Relaxed point defects in ZnCO3 (R-3c)

Each is one defect in a periodic cell, named by the atoms that it adds and removes. Nearby atoms may have rearranged, and its site needn't be the most stable one. Unless it was free, the lattice is the bulk crystal's, which may come from another functional.

Zn in place of one O atom (C22O65Zn23, charge -3, atomic moments summing to 0.7 μB), loosely relaxed in r2SCAN:
110
Lattice="-2.3253 -1.3425 9.9716 -9.3013 2.6851 -4.9858 2.3253 -9.3977 -4.9858" pbc="T T T"
Zn -6.957 -4.143 -7.42
O -7.775 -5.652 -6.303
O -5.323 -3.72 -6.319
O -8.049 -2.711 -6.258
O -2.627 -7.834 -6.182
C -2.093 -6.698 -6.239
C -7.13 -6.783 -6.045
Zn -5.252 -7.187 -5.86
Zn -6.978 -1.383 -5.057
Zn -4.529 -5.345 -4.643
C -4.7 -7.964 -4.075
O -8.739 1.041 -4.009
O 0.652 -9.184 -3.804
O -8.306 -3.991 -3.772
O -6.356 -2.88 -3.771
O -8.686 -1.158 -3.777
O -5.923 -0.049 -3.828
O -1.252 -8.05 -3.696
C 0.026 -8.057 -3.74
O 0.691 -6.951 -3.724
O -1.669 -5.112 -3.716
C -7.016 -3.995 -3.685
C -2.278 -3.984 -3.682
O -3.987 -1.131 -3.727
O -3.565 -3.939 -3.616
O -6.368 -5.078 -3.534
O -4.081 -6.884 -3.383
Zn -6.972 1.392 -2.882
Zn -6.868 -6.789 -2.527
Zn -2.387 -6.782 -2.495
Zn -9.308 -2.672 -2.463
Zn -4.703 -2.647 -2.462
O -0.698 -6.478 -1.259
C -9.257 -5.394 -1.25
C -0.035 -5.375 -1.263
O -0.661 -4.248 -1.252
O -7.6 -2.63 -1.298
O -5.748 -1.37 -1.269
C -2.337 -1.36 -1.25
O -1.051 -1.354 -1.278
O -7.975 -5.423 -1.247
O -3.354 -5.356 -1.159
C -4.644 -5.322 -1.157
O -5.259 -4.187 -1.181
O -2.98 -2.476 -1.231
C -7.046 -1.448 -1.219
O -2.986 -0.253 -1.244
O -2.957 -8.297 -1.146
O -5.321 -6.4 -1.111
O -7.769 -0.431 -1.144
Zn -4.617 -8.028 -0.071
Zn -0.002 -8.053 -0.008
Zn -6.982 -4.042 0.019
Zn -2.362 -4.045 0.019
Zn -4.735 0.004 0.016
Zn -9.317 0.097 0.089
O -6.285 -7.729 0.988
C -0.057 -2.742 1.136
O -1.653 -7.832 1.246
O -8.237 -6.706 1.212
C -6.949 -6.656 1.152
O -8.679 -3.844 1.242
O -1.349 -2.756 1.234
O -8.667 -1.611 1.243
O -6.284 0.254 1.168
O 0.593 -9.617 1.295
O -3.588 -6.724 1.25
C -2.306 -6.721 1.259
O -1.668 -5.598 1.275
O -6.338 -5.525 1.278
O -4.024 -3.808 1.294
C -9.3 -2.72 1.252
O -5.947 -2.669 1.256
C -4.665 -2.687 1.27
O -4.003 -1.578 1.254
O -8.329 1.174 1.474
Zn -6.976 -1.132 2.383
Zn -2.325 -9.412 2.52
Zn -4.661 -5.378 2.528
Zn -2.349 -1.337 2.462
O -0.618 -9.189 3.738
O -3.105 -7.976 3.724
O -5.092 -6.955 3.661
O -0.587 -6.957 3.74
C -7 -3.967 3.689
O -5.698 -4.007 3.747
O -3.003 -2.925 3.749
O -7.602 -2.826 3.71
O -9.941 -1.161 3.676
O -5.322 -1.127 3.743
C -9.31 -0.029 3.744
O -9.973 1.07 3.725
O -2.972 -5.148 3.765
C -2.337 -4.028 3.759
O -1.053 -4.02 3.764
O -0.882 -1.167 3.778
O -8.032 -0.037 3.833
C -4.664 -0.022 3.786
O -3.382 -0.026 3.763
Zn -0.007 -10.722 4.959
Zn -2.274 -6.691 5.02
Zn -4.668 -2.69 4.966
O -1.297 -5.39 6.247
O -3.949 -4.218 6.239
C -6.964 -1.359 6.198
O -3.666 -1.33 6.237
O -6.337 -0.238 6.22
O -1.746 -2.454 6.254
C -2.372 -1.329 6.257
Zn -2.309 -4.022 7.486

C in place of one O atom (C23O65Zn22, charge +2), loosely relaxed in r2SCAN:
110
Lattice="-2.3253 -1.3425 9.9716 -9.3013 2.6851 -4.9858 2.3253 -9.3977 -4.9858" pbc="T T T"
Zn -6.987 -4.004 -7.521
C -2.313 -6.736 -6.283
O -5.274 -3.779 -6.343
O -3.037 -7.813 -6.248
O -8.004 -2.696 -6.222
O -7.732 -5.511 -6.137
C -7.159 -6.581 -5.75
Zn -4.442 -5.244 -5.192
Zn -6.976 -1.395 -5.04
C -6.058 -6.364 -4.783
O -5.816 -7.621 -4.142
O -6.268 -3.225 -3.855
C -4.477 -7.872 -3.825
O -1.645 -5.136 -3.751
C -7.056 -4.19 -3.767
O -3.588 -4.029 -3.799
C -2.291 -4.024 -3.763
O -8.633 -1.167 -3.754
O -3.97 -1.195 -3.769
O -5.914 -0.109 -3.845
O 0.652 -9.181 -3.714
O -1.287 -8.075 -3.743
C -0.001 -8.065 -3.729
O -3.781 -6.854 -3.676
O 0.638 -6.944 -3.723
O -8.31 -4.123 -3.682
C -9.27 -0.044 -3.731
O -8.624 1.076 -3.71
O -6.518 -5.484 -3.642
Zn -6.875 1.192 -2.67
Zn -4.591 -2.728 -2.479
Zn -2.225 -6.707 -2.411
Zn -7.152 -6.718 -2.116
O -5.29 -6.533 -1.258
C -4.661 -5.4 -1.267
O -5.336 -4.298 -1.315
O -7.607 -2.444 -1.308
C -2.306 -1.371 -1.251
C -6.959 -1.332 -1.307
O -5.669 -1.333 -1.315
O -2.958 -0.256 -1.268
O -7.604 -0.206 -1.302
O -2.952 -8.307 -1.235
O -0.644 -6.479 -1.206
O -3.378 -5.373 -1.237
C 0.008 -5.364 -1.227
O -0.629 -4.25 -1.24
O -2.948 -2.489 -1.248
O -1.02 -1.362 -1.232
O -9.783 1.658 -1.195
O -8.074 -5.31 -1.097
Zn -9.316 -0.046 -0.067
Zn -4.609 -0.012 -0.058
Zn -4.624 -8.09 -0.003
Zn -0.159 -8.064 0.038
Zn -6.962 -3.976 0.032
Zn -2.321 -4.04 0.006
Zn -0.045 -0.038 0.08
O -3.633 -6.722 1.239
O -6.339 -5.64 1.21
O -8.647 -3.76 1.247
O -4.018 -3.767 1.203
C -9.297 -2.648 1.228
O -5.941 -2.631 1.207
C -4.648 -2.644 1.209
O -8.642 -1.526 1.201
O -3.999 -1.532 1.211
O -6.446 0.328 1.214
O 0.636 -9.627 1.313
O -6.313 -7.876 1.263
O -1.721 -7.857 1.287
C -6.97 -6.756 1.289
C -2.348 -6.726 1.264
O -1.687 -5.621 1.257
O -1.257 -2.713 1.262
O -8.257 -6.797 1.395
Zn -4.623 -5.329 2.414
Zn -2.316 -9.459 2.498
Zn -0.027 -5.371 2.517
Zn -6.981 -1.329 2.49
Zn -2.297 -1.337 2.47
O -5.229 -6.928 3.639
O -8.04 0.045 3.642
O -3.365 -8.126 3.723
O -2.977 -5.115 3.724
C -6.954 -4.004 3.67
O -5.666 -4.017 3.675
C -2.32 -4.012 3.715
O -1.027 -4.025 3.711
O -7.607 -2.897 3.717
O -2.934 -2.877 3.714
O -9.931 -1.152 3.719
O -5.292 -1.14 3.695
C -9.322 -0.029 3.728
C -4.641 -0.03 3.728
O -3.348 -0.036 3.75
O -0.659 -9.17 3.795
C -0.067 -8.032 3.82
O -0.712 -6.924 3.763
O -10.015 1.067 3.815
Zn -2.354 -6.706 4.989
Zn -4.617 -2.701 4.953
O -1.279 -5.34 6.222
O -3.986 -4.247 6.228
O -1.632 -2.457 6.225
C -6.942 -1.431 6.174
O -3.598 -1.383 6.239
O -6.335 -0.298 6.202
C -2.31 -1.358 6.251
Zn -2.323 -4.021 7.467

C in place of one O atom (C23O65Zn22, charge -2), loosely relaxed in r2SCAN:
110
Lattice="-2.3253 -1.3425 9.9716 -9.3013 2.6851 -4.9858 2.3253 -9.3977 -4.9858" pbc="T T T"
Zn -6.95 -6.711 -9.948
Zn -6.985 -4.177 -7.366
O -5.313 -3.689 -6.276
O -2.816 -7.838 -6.181
C -6.986 -6.713 -6.224
C -5.659 -6.72 -6.211
C -2.196 -6.718 -6.221
O -7.767 -5.583 -6.177
O -8.027 -2.666 -6.223
Zn -4.707 -5.45 -5.137
Zn -6.986 -1.317 -4.951
O -8.678 1.078 -3.863
O 0.642 -9.174 -3.8
O -3.641 -4.078 -3.81
C -2.351 -4.057 -3.771
C -4.63 -8.076 -3.667
O -1.277 -8.05 -3.725
C 0.013 -8.054 -3.748
O 0.66 -6.941 -3.725
O -1.681 -5.157 -3.741
O -8.287 -3.994 -3.706
C -6.996 -4.002 -3.681
O -6.348 -2.875 -3.734
O -8.68 -1.139 -3.74
O -4.032 -1.109 -3.713
O -3.994 -6.97 -3.618
O -6.343 -5.091 -3.605
O -5.955 0.04 -3.635
Zn -6.943 -6.71 -2.52
Zn -2.318 -6.728 -2.477
Zn -9.288 -2.676 -2.466
Zn -4.658 -2.715 -2.521
Zn -7.023 1.403 -2.319
O -0.668 -6.458 -1.25
C -0.009 -5.351 -1.252
O -0.651 -4.228 -1.264
O -2.969 -2.479 -1.269
C -2.319 -1.364 -1.27
O -1.032 -1.357 -1.286
O -2.965 -0.25 -1.255
O -1.085 -9.401 -1.244
O -3.01 -8.282 -1.223
O -5.292 -6.47 -1.208
C -9.28 -5.385 -1.243
O -7.995 -5.387 -1.246
C -4.642 -5.363 -1.219
O -3.349 -5.367 -1.232
O -5.269 -4.24 -1.206
O -7.591 -2.568 -1.228
C -6.959 -1.44 -1.198
O -5.667 -1.418 -1.203
O -7.613 -0.349 -1.183
Zn -9.288 0.156 -0.102
Zn -4.661 -8.055 0.019
Zn 0.014 -8.068 0
Zn -6.988 -4.072 0.049
Zn -2.326 -4.037 -0.004
Zn -4.644 -0.016 0.005
O -6.328 -7.804 1.163
O -1.66 -7.838 1.232
O -8.25 -6.662 1.163
C -6.964 -6.698 1.212
O -3.593 -6.724 1.249
C -2.307 -6.721 1.244
O -1.667 -5.603 1.25
O -1.318 -2.714 1.199
C -0.025 -2.699 1.189
O -8.672 -1.567 1.242
O 0.633 -9.637 1.296
O -6.308 -5.577 1.281
O -8.674 -3.808 1.273
O -4.002 -3.806 1.263
C -9.302 -2.686 1.252
O -5.931 -2.689 1.266
C -4.644 -2.689 1.265
O -3.993 -1.574 1.262
O -6.303 0.2 1.251
O -8.244 1.287 1.362
Zn -2.293 -9.416 2.497
Zn -4.64 -5.368 2.507
Zn -7.008 -1.316 2.47
Zn -2.303 -1.331 2.491
O -0.623 -9.187 3.739
O -3.223 -8.067 3.746
O -0.62 -6.951 3.747
O -5.144 -6.942 3.714
O -2.954 -5.16 3.747
O -5.691 -3.967 3.731
C -2.325 -4.032 3.744
O -1.037 -4.028 3.731
C -6.987 -3.942 3.73
O -2.988 -2.931 3.75
O -9.944 -1.126 3.727
O -0.789 -1.135 3.692
C -9.308 -0.003 3.742
O -9.954 1.109 3.711
O -7.614 -2.812 3.778
O -5.337 -1.117 3.755
O -8.021 -0.01 3.783
C -4.687 -0.002 3.754
Zn -2.293 -6.719 5.004
Zn -4.663 -2.678 4.99
O -1.299 -5.374 6.225
O -4.045 -4.272 6.22
O -1.681 -2.469 6.219
O -3.62 -1.358 6.232
C -2.324 -1.355 6.242
C -6.996 -1.326 6.288
O -6.326 -0.222 6.259
Zn -2.315 -4.031 7.452

C in place of one O atom (C23O65Zn22, charge +3, atomic moments summing to 0.7 μB), loosely relaxed in r2SCAN:
110
Lattice="-2.3253 -1.3425 9.9716 -9.3013 2.6851 -4.9858 2.3253 -9.3977 -4.9858" pbc="T T T"
Zn -6.996 -3.996 -7.549
O -3.035 -7.838 -6.274
C -2.322 -6.754 -6.3
O -7.746 -5.516 -6.189
O -5.293 -3.854 -6.235
O -8.003 -2.717 -6.209
C -7.216 -6.6 -5.812
Zn -4.282 -5.128 -5.066
Zn -6.989 -1.371 -5.062
C -6.239 -6.46 -4.711
O -5.874 -7.67 -4.141
C -4.499 -7.86 -3.874
O -5.9 -0.118 -3.858
O -1.312 -8.057 -3.75
O -3.847 -6.789 -3.82
O -6.345 -5.471 -3.76
C -7.047 -4.119 -3.813
O -6.266 -3.174 -3.818
O -3.952 -1.192 -3.772
O 0.628 -9.175 -3.724
C -0.022 -8.058 -3.738
O 0.618 -6.94 -3.733
O -1.641 -5.102 -3.738
O -8.276 -4.178 -3.729
O -3.555 -3.954 -3.687
C -2.252 -3.973 -3.706
O -8.629 -1.176 -3.741
C -9.27 -0.053 -3.722
O -8.62 1.066 -3.704
Zn -6.859 1.183 -2.705
Zn -2.242 -6.691 -2.447
Zn -4.573 -2.674 -2.405
Zn -7.15 -6.711 -2.05
O -2.958 -8.302 -1.275
O -5.286 -6.538 -1.302
C -4.66 -5.397 -1.285
O -3.377 -5.381 -1.255
O -5.339 -4.301 -1.318
O -7.611 -2.443 -1.314
C -6.972 -1.327 -1.296
O -5.68 -1.321 -1.293
O -2.942 -0.253 -1.28
O -7.611 -0.198 -1.283
O -0.651 -6.484 -1.216
C 0.007 -5.371 -1.225
O -0.621 -4.254 -1.233
O -2.926 -2.48 -1.217
C -2.281 -1.363 -1.241
O -0.998 -1.35 -1.222
O -9.813 1.635 -1.239
O -8.068 -5.278 -1.121
Zn -9.33 -0.115 -0.078
Zn -4.578 -0.007 -0.071
Zn -4.615 -8.092 -0.008
Zn -0.206 -8.077 0.003
Zn -6.962 -3.972 0.041
Zn -2.312 -4.047 0.012
Zn -0.048 -0.034 0.099
O -6.313 -7.871 1.246
O -3.631 -6.719 1.226
O -6.345 -5.638 1.223
O -4.024 -3.768 1.204
C -9.295 -2.664 1.236
O -5.953 -2.64 1.223
C -4.66 -2.649 1.213
O -8.629 -1.548 1.209
O -4.019 -1.532 1.206
O -6.445 0.37 1.228
O 0.698 -9.609 1.343
O -1.719 -7.856 1.281
C -6.973 -6.756 1.293
C -2.348 -6.726 1.259
O -1.683 -5.623 1.259
O -8.646 -3.779 1.254
O -1.255 -2.722 1.268
O -8.262 -6.798 1.404
Zn -4.624 -5.333 2.407
Zn -2.336 -1.355 2.428
Zn -2.307 -9.453 2.49
Zn -0.048 -5.366 2.533
Zn -7.003 -1.38 2.518
O -5.262 -6.956 3.618
O -8.033 0.04 3.639
O -3.375 -8.126 3.716
O -3.001 -5.121 3.729
C -6.965 -4.065 3.722
O -5.682 -4.074 3.725
C -2.348 -4.017 3.719
O -1.054 -4.037 3.714
O -7.627 -2.966 3.72
O -2.954 -2.88 3.717
O -9.922 -1.157 3.713
O -5.305 -1.14 3.69
C -9.313 -0.03 3.732
C -4.654 -0.029 3.705
O -3.359 -0.044 3.73
O -0.646 -9.16 3.797
C -0.064 -8.02 3.811
O -0.72 -6.918 3.753
O -10.01 1.057 3.837
Zn -2.358 -6.702 4.984
Zn -4.602 -2.685 4.964
O -1.276 -5.346 6.228
O -1.589 -2.438 6.23
C -6.928 -1.429 6.163
O -3.549 -1.349 6.238
O -6.323 -0.297 6.188
O -3.937 -4.21 6.26
C -2.265 -1.34 6.266
Zn -2.298 -4.018 7.488

C in place of one O atom (C23O65Zn22, charge +1, atomic moments summing to 0.6 μB), loosely relaxed in r2SCAN:
110
Lattice="-2.3253 -1.3425 9.9716 -9.3013 2.6851 -4.9858 2.3253 -9.3977 -4.9858" pbc="T T T"
Zn -6.984 -4.05 -7.474
O -7.667 -5.665 -6.255
O -3.017 -7.832 -6.223
C -2.331 -6.726 -6.243
O -5.313 -3.777 -6.235
O -7.997 -2.689 -6.239
C -7.121 -6.796 -5.972
C -5.828 -6.781 -5.366
Zn -4.582 -5.278 -5.042
Zn -6.983 -1.373 -5.003
O -5.696 -7.883 -4.512
C -4.441 -8.005 -3.909
O 0.634 -9.185 -3.766
O -3.613 -4.031 -3.761
O -8.66 -1.117 -3.769
O -5.903 -0.032 -3.831
O -1.298 -8.066 -3.743
C -0.009 -8.068 -3.744
O 0.634 -6.948 -3.721
O -1.675 -5.149 -3.73
O -8.3 -4.016 -3.717
C -2.317 -4.034 -3.741
O -6.351 -2.909 -3.725
C -9.299 -0.002 -3.741
O -8.65 1.12 -3.699
O -3.874 -6.94 -3.619
C -7.006 -4.02 -3.637
O -6.372 -5.116 -3.475
Zn -6.886 1.241 -2.621
Zn -4.657 -2.706 -2.503
Zn -2.247 -6.706 -2.401
Zn -7.075 -6.583 -2.276
O -7.621 -0.242 -1.367
O -7.623 -2.464 -1.257
O -2.961 -2.47 -1.26
C -6.97 -1.354 -1.3
C -2.305 -1.362 -1.27
O -1.018 -1.357 -1.255
O -5.68 -1.343 -1.277
O -2.948 -0.241 -1.289
O -1.026 -9.403 -1.228
O -2.963 -8.293 -1.224
O -5.299 -6.48 -1.233
O -0.62 -6.492 -1.213
C -4.648 -5.36 -1.211
O -3.36 -5.367 -1.22
C 0.017 -5.368 -1.237
O -0.631 -4.258 -1.248
O -5.283 -4.242 -1.175
O -10.048 1.485 -1.216
O -8.072 -5.321 -1.09
Zn -9.36 -0.146 -0.103
Zn -4.571 -0.034 -0.06
Zn -4.643 -8.053 -0.018
Zn -0.023 -8.052 0.043
Zn -2.328 -4.026 0.009
Zn -0.021 -0.013 0.037
Zn -6.973 -3.985 0.05
O -3.625 -6.732 1.25
O -1.7 -5.603 1.244
C -9.303 -2.673 1.249
O -1.285 -2.682 1.233
O -8.647 -1.552 1.217
O -4.006 -1.558 1.229
O -6.353 0.22 1.226
O 0.715 -9.619 1.296
O -6.315 -7.861 1.266
O -1.685 -7.836 1.264
C -6.976 -6.746 1.3
C -2.338 -6.721 1.253
O -6.346 -5.627 1.266
O -8.662 -3.786 1.279
O -4.016 -3.789 1.263
O -5.945 -2.665 1.261
C -4.655 -2.674 1.251
O -8.262 -6.782 1.371
Zn -2.309 -9.41 2.473
Zn -4.654 -5.37 2.475
Zn -0.021 -5.382 2.467
Zn -6.976 -1.357 2.533
Zn -2.35 -1.338 2.463
O -8.025 0.079 3.608
O -3.375 -8.111 3.745
O -5.27 -6.938 3.705
O -3.011 -5.166 3.741
C -2.361 -4.058 3.717
O -1.067 -4.082 3.68
C -6.981 -4.008 3.732
O -5.695 -4.024 3.728
O -7.624 -2.891 3.742
O -2.975 -2.929 3.738
O -9.932 -1.085 3.737
O -5.283 -1.127 3.737
C -9.312 0.037 3.701
O -0.664 -9.167 3.773
C -0.06 -8.032 3.818
O -0.709 -6.926 3.772
C -4.64 -0.009 3.753
O -9.973 1.152 3.752
Zn -2.359 -6.723 5.005
Zn -4.618 -2.695 4.98
O -1.289 -5.351 6.231
O -4.003 -4.26 6.239
O -6.291 -2.482 6.209
O -1.612 -2.455 6.249
C -6.936 -1.371 6.185
O -3.549 -1.342 6.236
O -6.312 -0.245 6.207
C -2.263 -1.342 6.255
Zn -2.32 -4.024 7.474

C in place of one O atom (C23O65Zn22, charge -1, atomic moments summing to 0.6 μB), loosely relaxed in r2SCAN:
110
Lattice="-2.3253 -1.3425 9.9716 -9.3013 2.6851 -4.9858 2.3253 -9.3977 -4.9858" pbc="T T T"
Zn -6.983 -4.079 -7.44
O -7.74 -5.6 -6.284
O -2.87 -7.834 -6.2
C -7.023 -6.716 -6.224
C -5.658 -6.712 -6.218
C -2.234 -6.72 -6.226
O -5.306 -3.771 -6.246
O -8.019 -2.671 -6.226
Zn -4.669 -5.475 -5.023
Zn -6.975 -1.325 -4.958
O 0.649 -9.186 -3.777
O -3.633 -4.069 -3.78
C -2.343 -4.057 -3.755
O -8.674 1.091 -3.818
C -4.626 -8.082 -3.677
O -1.28 -8.062 -3.725
C 0.009 -8.068 -3.748
O 0.654 -6.952 -3.742
O -1.676 -5.16 -3.733
O -6.348 -5.115 -3.653
O -8.284 -4.011 -3.734
C -6.993 -4.013 -3.705
O -6.349 -2.889 -3.73
O -8.671 -1.137 -3.739
O -4.038 -1.11 -3.724
O -5.956 0.038 -3.67
O -3.981 -6.975 -3.631
Zn -6.958 -6.708 -2.496
Zn -2.305 -6.726 -2.464
Zn -9.297 -2.681 -2.47
Zn -4.666 -2.701 -2.505
Zn -7.001 1.441 -2.428
O -0.648 -4.238 -1.25
O -2.971 -2.473 -1.256
C -2.322 -1.358 -1.257
O -1.034 -1.356 -1.262
O -2.965 -0.242 -1.252
O -1.055 -9.411 -1.243
O -2.984 -8.293 -1.225
O -5.292 -6.47 -1.227
O -0.65 -6.472 -1.24
C -9.285 -5.377 -1.24
O -7.997 -5.372 -1.239
C -4.643 -5.36 -1.231
O -3.352 -5.366 -1.232
C -0.003 -5.357 -1.245
O -5.278 -4.239 -1.224
O -7.615 -2.49 -1.234
C -6.974 -1.366 -1.22
O -5.684 -1.367 -1.222
O -7.623 -0.262 -1.211
O -10.061 1.562 -1.184
Zn -9.279 -8.055 0.01
Zn 0.007 -8.065 -0.01
Zn -4.65 -8.049 -0.005
Zn -6.975 -4.026 0.017
Zn -2.327 -4.036 0.009
Zn -4.644 -0.012 0.002
Zn -9.306 0.051 -0.016
O -6.314 -7.799 1.161
O -1.666 -7.837 1.24
O -8.245 -6.685 1.206
C -6.956 -6.689 1.206
O -3.595 -6.726 1.248
C -2.308 -6.718 1.248
O -1.305 -2.706 1.241
C -0.012 -2.699 1.218
O -8.666 -1.569 1.248
O 0.635 -9.626 1.282
O -6.316 -5.566 1.257
O -1.668 -5.599 1.255
O -8.667 -3.804 1.264
O -4.003 -3.809 1.259
C -9.306 -2.686 1.253
O -5.931 -2.686 1.261
C -4.643 -2.689 1.261
O -3.997 -1.573 1.258
O -6.311 0.193 1.264
O -8.241 1.316 1.306
Zn -2.304 -9.409 2.494
Zn -4.637 -5.378 2.498
Zn -6.985 -1.346 2.496
Zn -2.306 -1.346 2.499
O -0.625 -9.181 3.744
O -3.264 -8.067 3.742
O -5.196 -6.946 3.725
O -0.626 -6.944 3.748
C -6.985 -4.011 3.742
O -5.692 -4.014 3.741
C -2.327 -4.032 3.749
O -1.038 -4.027 3.746
O -2.98 -2.922 3.749
O -9.941 -1.127 3.735
C -9.301 -0.007 3.738
O -9.946 1.108 3.718
O -2.961 -5.155 3.751
O -7.62 -2.884 3.763
O -5.313 -1.126 3.755
O -8.012 -0.013 3.757
C -4.664 -0.012 3.754
Zn -2.307 -6.721 4.994
Zn -4.665 -2.69 4.993
O -1.298 -5.374 6.233
O -4.041 -4.27 6.23
O -1.688 -2.461 6.243
O -3.622 -1.351 6.235
C -2.33 -1.344 6.247
O -6.327 -0.219 6.247
C -6.993 -1.323 6.268
Zn -2.326 -4.025 7.47
